Relaxed structures: amorphous Hf58La21Ti21 oxide

A learned potential made each cell by melting and quenching, and DFT then relaxed it at 0 K.

A cell of the glass, with its volume free (Hf20La6O65Ti8), relaxed in r2SCAN+rVV10:
99
Lattice="10.8712 0 0 0 10.8712 0 0 0 10.8712" pbc="T T T"
O 2.831 0.196 0.202
O 8.839 10.396 0.196
O 5.253 1.144 0.421
O 10.754 5.292 0.513
Hf 4.515 9.932 0.612
Hf 7.351 0.861 0.662
O 0.544 0.78 0.885
O 9.409 3.127 0.874
Ti 4.985 2.954 0.999
Hf 3.998 6.725 1.221
Ti 10.031 7.133 1.211
O 6.404 9.925 1.477
O 3.31 2.708 1.619
O 8.188 7.197 1.585
O 0.068 8.648 1.554
O 3.34 8.598 1.633
O 6.739 2.686 1.724
Hf 6.901 5.558 1.747
O 4.979 4.815 1.772
Hf 10.029 10.493 1.882
Hf 2.222 1.063 2.089
O 5.743 7.182 2.294
O 8.497 0.928 2.368
Hf 10.173 4.264 2.353
Hf 7.191 8.6 2.816
O 3.834 10.836 2.762
O 1.045 3.473 2.898
O 10.353 6.234 2.86
O 3.017 6.404 2.906
O 8.042 4.534 3.098
O 0.555 0.488 3.297
O 9.007 9.264 3.277
Hf 7.62 2.324 3.585
La 3.207 4.318 3.742
O 9.647 2.897 3.897
O 2.623 1.894 4.015
La 3.52 8.466 4.037
O 5.36 2.922 4.101
O 6.442 0.708 4.266
O 7.674 6.809 4.385
Hf 4.371 1.006 4.511
Hf 0.558 2.18 4.469
O 6.271 8.997 4.58
La 10.309 8.026 4.858
O 9.008 0.564 5.139
Ti 8.286 5.151 5.057
O 1.578 8.874 5.132
O 7.57 3.377 5.468
O 9.991 5.532 5.468
O 2.317 6.137 5.534
O 3.673 10.413 5.668
O 4.677 4.832 5.782
O 1.252 3.586 5.894
Hf 7.214 10.575 5.885
Ti 5.633 3.229 6.01
O 0.994 0.99 6.141
Hf 6.831 7.627 6.159
O 8.453 8.781 6.235
O 4.194 2.158 6.287
O 4.734 7.544 6.339
Ti 9.985 0.458 6.621
O 7.471 5.712 6.653
Ti 3.735 6.082 6.689
O 6.493 1.397 6.832
Hf 0.731 5.484 6.765
Hf 2.003 10.003 6.78
O 10.809 9.746 7.026
O 6.13 9.49 7.183
O 9.957 2.247 7.266
O 0.059 7.174 7.538
O 8.508 0.202 7.719
Hf 1.236 2.483 7.698
O 6.226 3.607 7.848
Hf 7.969 2.308 7.943
O 2.437 5.825 8.052
O 2.946 8.695 8.051
O 2.245 0.688 8.333
O 0.423 4.348 8.38
O 6.911 7.439 8.399
O 2.94 3.274 8.49
O 4.837 5.849 8.47
Hf 4.963 8.473 8.531
La 4.725 1.53 8.725
Hf 6.901 5.373 8.722
La 9.073 8.953 8.803
O 8.581 4.118 8.893
Ti 3.555 4.763 9.345
La 1.327 7.456 9.523
O 5.017 10.214 9.483
O 0.397 2.105 9.591
O 0.521 9.747 9.615
O 7.351 1.674 9.683
Ti 1.255 0.405 10.049
Hf 10.19 3.844 10.071
O 4.815 3.608 10.178
O 9.938 7.389 10.207
O 4.68 7.971 10.505
O 6.968 5.417 10.698
O 2.833 5.736 10.711

A cell of the glass, with its volume free (Hf20La6O63Ti7), relaxed in r2SCAN+rVV10:
96
Lattice="10.8144 0 0 0 10.8144 0 0 0 10.8144" pbc="T T T"
O 2.254 2.212 0.078
O 9.905 2.608 0.307
O 9.209 5.743 0.316
O 7.407 8.055 0.31
O 4.803 2.678 0.37
O 7.149 1.085 0.473
O 5.84 5.938 0.768
Hf 0.414 6.383 0.906
O 9.243 10.381 1.054
Hf 0.981 3.063 1.219
O 10.236 8.202 1.166
Hf 7.562 5.207 1.286
Hf 0.545 9.975 1.376
O 2.085 7.485 1.454
O 2.731 9.89 1.484
Hf 8.847 1.503 1.593
Hf 3.873 6.016 1.641
La 4.964 0.139 1.846
O 2.043 4.845 1.783
O 0.266 1.099 2.008
Hf 8.324 8.596 1.994
O 7.953 3.454 2.215
O 4.606 7.715 2.477
O 7.786 6.637 2.743
O 6.996 9.908 2.664
O 4.819 4.64 2.785
O 10.702 6.141 3.034
O 3.754 1.817 3.082
Hf 2.83 8.564 3.212
O 0.689 3.215 3.293
O 0.828 9.45 3.295
O 8.992 1.443 3.584
O 6.316 1.793 3.592
O 2.891 6.492 3.696
Ti 4.58 3.097 3.944
Hf 1.467 5.042 3.853
O 9.194 8.611 3.941
O 4.091 10.036 3.861
Ti 7.617 2.976 4.143
Hf 0.249 1.445 4.216
Hf 9.052 6.535 4.376
La 5.329 6.388 4.581
O 9.007 4.543 4.722
O 3.1 4.124 4.758
O 6.331 4.128 4.754
La 7.435 10.567 4.831
O 1.921 0.748 4.856
O 2.103 8.428 5.14
Ti 3.765 0.516 5.215
Hf 0.117 8.958 5.181
O 7.408 7.125 5.58
O 9.996 10.718 5.551
O 4.429 2.229 5.693
O 0.899 4.806 5.809
O 7.893 2.202 5.883
O 10.323 7.114 5.86
O 5.549 10.761 5.936
O 10.618 2.388 5.951
O 4.688 8.002 6.362
Hf 9.87 4.171 6.536
O 4.706 5.225 6.589
Hf 2.838 4.665 6.738
Ti 3.035 8.288 6.761
O 3.104 10.373 6.755
La 6.203 3.551 7.106
Hf 9.385 1.157 7.161
O 8.108 5.044 7.323
O 2.285 6.561 7.26
O 0.75 8.958 7.263
Hf 7.446 6.933 7.607
O 7.899 10.803 7.775
Hf 0.382 7.025 8.027
La 5.274 10.323 8.128
O 9.272 2.886 8.196
O 10.636 5.096 8.225
O 3.129 3.499 8.335
O 9.208 7.564 8.359
Hf 1.656 10.465 8.381
O 10.646 0.434 8.485
O 3.024 8.827 8.616
O 6.696 8.549 8.688
O 5.635 1.976 8.862
O 6.188 6.133 8.951
O 3.283 0.691 9.098
La 8.762 9.504 9.538
Ti 3.577 2.356 9.677
Hf 9.585 4.164 9.77
O 0.978 7.179 9.893
Ti 5.799 7.402 10.224
O 7.526 3.924 10.313
O 1.176 9.816 10.253
Ti 6.395 2.481 10.431
O 3.906 6.796 10.501
Hf 2.929 8.556 10.622
O 4.859 9.222 10.566
O 0.524 4.548 10.718
